Relaxed structures from a DFT study of the Zr vacancy on Al-terminated D023 Al3Zr(110)

They can include metastable forms and reference structures, such as a clean host or a free molecule. Learned potentials proposed many of the starting structures, and made any amorphous part.

A slab (Al72Zr23), relaxed in r2SCAN with the first 48 atoms held:
95
Lattice="8.4887 -8.6122 0 8.4887 8.6122 0 0 0 25" pbc="T T F"
Al 8.489 -6.45 6.5
Al 5.659 -2.162 6.5
Al 11.318 -2.162 6.5
Zr 2.83 -2.045 6.5
Zr 8.489 -2.045 6.5
Zr 14.148 -2.045 6.5
Zr 2.83 2.045 6.5
Zr 8.489 2.045 6.5
Zr 14.148 2.045 6.5
Al 5.659 2.162 6.5
Al 11.318 2.162 6.5
Al 8.489 6.45 6.5
Al 4.244 -4.306 7.915
Al 7.074 -4.306 7.915
Al 9.903 -4.306 7.915
Al 1.415 0 7.915
Al 4.244 0 7.915
Al 7.074 0 7.915
Al 9.903 0 7.915
Al 12.733 0 7.915
Al 15.563 0 7.915
Al 4.244 4.306 7.915
Al 7.074 4.306 7.915
Al 9.903 4.306 7.915
Zr 8.489 -6.567 9.33
Al 2.83 -2.162 9.33
Al 8.489 -2.162 9.33
Al 14.148 -2.162 9.33
Zr 5.659 -2.045 9.33
Zr 11.318 -2.045 9.33
Zr 5.659 2.045 9.33
Zr 11.318 2.045 9.33
Al 2.83 2.162 9.33
Al 8.489 2.162 9.33
Al 14.148 2.162 9.33
Zr 8.489 6.567 9.33
Al 4.244 -4.306 10.744
Al 7.074 -4.306 10.744
Al 9.903 -4.306 10.744
Al 1.415 0 10.744
Al 4.244 0 10.744
Al 7.074 0 10.744
Al 9.903 0 10.744
Al 12.733 0 10.744
Al 15.563 0 10.744
Al 4.244 4.306 10.744
Al 7.074 4.306 10.744
Al 9.903 4.306 10.744
Al 11.311 -2.152 12.148
Al 5.667 -2.146 12.144
Zr 2.817 2.01 12.144
Al 8.489 -6.475 12.177
Zr 2.84 -2.015 12.161
Zr 8.487 -2.018 12.183
Zr 14.145 -2.033 12.185
Zr 8.497 2.031 12.172
Zr 14.15 2.01 12.179
Al 11.323 2.162 12.15
Al 8.496 6.492 12.164
Al 5.656 2.144 12.254
Al 4.256 -4.296 13.482
Al 7.078 -4.33 13.504
Al 9.873 -4.305 13.484
Al 12.688 -4.329 13.515
Al 9.906 4.324 13.489
Al 7.119 4.35 13.534
Al 4.313 0.015 13.562
Al 9.885 0.019 13.632
Al 12.745 0.006 13.633
Al 1.497 0.002 13.708
Al 15.559 0.008 13.651
Al 7.035 0.063 13.678
Zr 8.53 -6.601 15.021
Zr 5.711 -2.121 14.958
Zr 11.315 -2.057 14.95
Zr 11.328 2.096 14.957
Zr 8.505 6.613 14.992
Al 3.022 2.117 15.116
Al 2.893 -2.051 15.184
Al 5.835 2.376 15.219
Al 8.515 -2.096 15.259
Al 14.155 -2.029 15.25
Al 14.166 2.052 15.284
Al 8.524 2.151 15.258
Al 10.005 -4.373 16.139
Al 4.295 -4.329 16.146
Al 7.135 -4.357 16.15
Al 12.804 -4.182 16.238
Al 4.573 0.185 16.184
Al 9.941 4.363 16.156
Al 7.146 4.459 16.259
Al 7.16 0.033 16.395
Al 9.888 0.048 16.398
Al 12.748 0.005 16.414
Al 15.5 -0.006 16.463

A slab (Al72Zr23), relaxed in r2SCAN with the first 48 atoms held:
95
Lattice="8.4887 -8.6122 0 8.4887 8.6122 0 0 0 25" pbc="T T F"
Al 8.489 -6.45 6.5
Al 5.659 -2.162 6.5
Al 11.318 -2.162 6.5
Zr 2.83 -2.045 6.5
Zr 8.489 -2.045 6.5
Zr 14.148 -2.045 6.5
Zr 2.83 2.045 6.5
Zr 8.489 2.045 6.5
Zr 14.148 2.045 6.5
Al 5.659 2.162 6.5
Al 11.318 2.162 6.5
Al 8.489 6.45 6.5
Al 4.244 -4.306 7.915
Al 7.074 -4.306 7.915
Al 9.903 -4.306 7.915
Al 1.415 0 7.915
Al 4.244 0 7.915
Al 7.074 0 7.915
Al 9.903 0 7.915
Al 12.733 0 7.915
Al 15.563 0 7.915
Al 4.244 4.306 7.915
Al 7.074 4.306 7.915
Al 9.903 4.306 7.915
Zr 8.489 -6.567 9.33
Al 2.83 -2.162 9.33
Al 8.489 -2.162 9.33
Al 14.148 -2.162 9.33
Zr 5.659 -2.045 9.33
Zr 11.318 -2.045 9.33
Zr 5.659 2.045 9.33
Zr 11.318 2.045 9.33
Al 2.83 2.162 9.33
Al 8.489 2.162 9.33
Al 14.148 2.162 9.33
Zr 8.489 6.567 9.33
Al 4.244 -4.306 10.744
Al 7.074 -4.306 10.744
Al 9.903 -4.306 10.744
Al 1.415 0 10.744
Al 4.244 0 10.744
Al 7.074 0 10.744
Al 9.903 0 10.744
Al 12.733 0 10.744
Al 15.563 0 10.744
Al 4.244 4.306 10.744
Al 7.074 4.306 10.744
Al 9.903 4.306 10.744
Al 8.485 -6.459 12.152
Al 11.313 -2.16 12.159
Al 5.659 -2.14 12.155
Zr 2.836 -2.018 12.174
Zr 8.482 -2.018 12.174
Zr 14.148 -2.026 12.194
Zr 2.823 2.017 12.163
Zr 8.495 2.017 12.163
Zr 14.148 2.008 12.184
Al 11.322 2.153 12.152
Al 8.494 6.452 12.159
Al 5.659 2.149 12.293
Al 4.246 -4.31 13.487
Al 7.072 -4.31 13.487
Al 9.881 -4.304 13.489
Al 12.696 -4.296 13.492
Al 7.111 4.316 13.492
Al 9.927 4.308 13.489
Al 1.443 0.002 13.627
Al 9.876 0.002 13.627
Al 12.74 -0.01 13.638
Al 15.555 -0.01 13.638
Al 4.284 0.059 13.652
Al 7.034 0.058 13.651
Zr 8.488 -6.56 14.955
Zr 5.659 -2.081 14.972
Zr 11.303 -2.057 14.97
Zr 11.319 2.052 14.954
Zr 8.504 6.555 14.97
Al 2.899 2.09 15.249
Al 8.419 2.09 15.248
Al 2.837 -2.077 15.265
Al 8.481 -2.078 15.265
Al 14.148 -2.122 15.333
Al 14.148 2.051 15.3
Al 7.078 -4.328 16.136
Al 9.943 -4.349 16.132
Al 9.864 4.263 16.132
Al 12.729 4.284 16.136
Al 4.281 4.256 16.181
Al 7.037 4.256 16.181
Al 4.284 0.032 16.37
Al 7.035 0.032 16.37
Al 12.752 -0.021 16.428
Al 15.543 -0.021 16.428
Al 1.474 0.055 16.39
Al 9.844 0.056 16.39
